Relaxed crystal structures

ScNiGeH (P4/nmm), relaxed in r2SCAN:
{"group": "P4/nmm", "origin": 2, "cell": {"a": 3.748, "c": 6.953}, "sites": [["Sc", "2c", 0.25, 0.25, 0.3501], ["Ni", "2a", 0.75, 0.25, 0], ["Ge", "2c", 0.25, 0.25, 0.7981], ["H", "2b", 0.75, 0.25, 0.5]]}

Mn2CoNiGe2 (Pmc21), relaxed in r2SCAN:
{"group": "Pmc2_1", "cell": {"a": 3.865, "b": 6.923, "c": 6.009}, "sites": [["Mn", "2a", 0, 0.9445, 0.03], ["Co", "2a", 0, 0.3069, 0.1781], ["Ge", "2a", 0, 0.3692, 0.7898], ["Mn", "2b", 0.5, 0.5531, 1.0071], ["Ni", "2b", 0.5, 0.1897, 0.8626], ["Ge", "2b", 0.5, 0.1349, 0.2505]]}

Li3Mn4Ni4Ge4 (P-43m), relaxed in r2SCAN:
{"group": "P-43m", "cell": {"a": 5.758}, "sites": [["Li", "3c", 0, 0.5, 0.5], ["Ni", "1b", 0.5, 0.5, 0.5], ["Ni", "3d", 0.5, 0, 0], ["Ge", "4e", 0.2444, 0.2444, 0.2444], ["Mn", "4e", 0.7611, 0.7611, 0.7611]]}

LiFeNiGe (F-43m), relaxed in r2SCAN:
{"group": "F-43m", "cell": {"a": 5.753}, "sites": [["Ge", "4a", 0, 0, 0], ["Fe", "4b", 0.5, 0.5, 0.5], ["Ni", "4c", 0.25, 0.25, 0.25], ["Li", "4d", 0.75, 0.75, 0.75]]}

MgMn2Ni2Ge2 (P-4m2), relaxed in r2SCAN:
{"group": "P-4m2", "cell": {"a": 3.994, "c": 6.265}, "sites": [["Mg", "1a", 0, 0, 0], ["Ni", "1b", 0.5, 0.5, 0], ["Ni", "1d", 0, 0, 0.5], ["Ge", "2g", 0, 0.5, 0.2794], ["Mn", "2g", 0, 0.5, 0.7154]]}

Li3Mn4Ni5Ge4 (P-43m), relaxed in r2SCAN:
{"group": "P-43m", "cell": {"a": 5.808}, "sites": [["Li", "3c", 0, 0.5, 0.5], ["Ni", "1a", 0, 0, 0], ["Ni", "1b", 0.5, 0.5, 0.5], ["Ni", "3d", 0.5, 0, 0], ["Ge", "4e", 0.2479, 0.2479, 0.2479], ["Mn", "4e", 0.751, 0.751, 0.751]]}

Li3Mn4Ni4Ge4 (I-42m), relaxed in r2SCAN:
{"group": "I-42m", "cell": {"a": 5.764, "c": 11.472}, "sites": [["Li", "2b", 0, 0, 0.5], ["Li", "4d", 0, 0.5, 0.25], ["Ni", "4c", 0, 0.5, 0], ["Ni", "4e", 0, 0, 0.2601], ["Ge", "8i", 0.2416, 0.2416, 0.1224], ["Mn", "8i", 0.7669, 0.7669, 0.8809]]}

Li3Mn4Ni4Ge4 (R3m), relaxed in r2SCAN:
{"group": "R3m", "cell": {"a": 4.076, "c": 39.811}, "sites": [["Ge", "3a", 0, 0, 0.0613], ["Ni", "3a", 0, 0, 0.1271], ["Mn", "3a", 0, 0, 0.1905], ["Li", "3a", 0, 0, 0.2539], ["Ge", "3a", 0, 0, 0.3171], ["Ni", "3a", 0, 0, 0.378], ["Mn", "3a", 0, 0, 0.44], ["Li", "3a", 0, 0, 0.5027], ["Ge", "3a", 0, 0, 0.5651], ["Ni", "3a", 0, 0, 0.6263], ["Mn", "3a", 0, 0, 0.6867], ["Li", "3a", 0, 0, 0.7505], ["Ge", "3a", 0, 0, 0.8147], ["Ni", "3a", 0, 0, 0.8786], ["Mn", "3a", 0, 0, 0.9448]]}
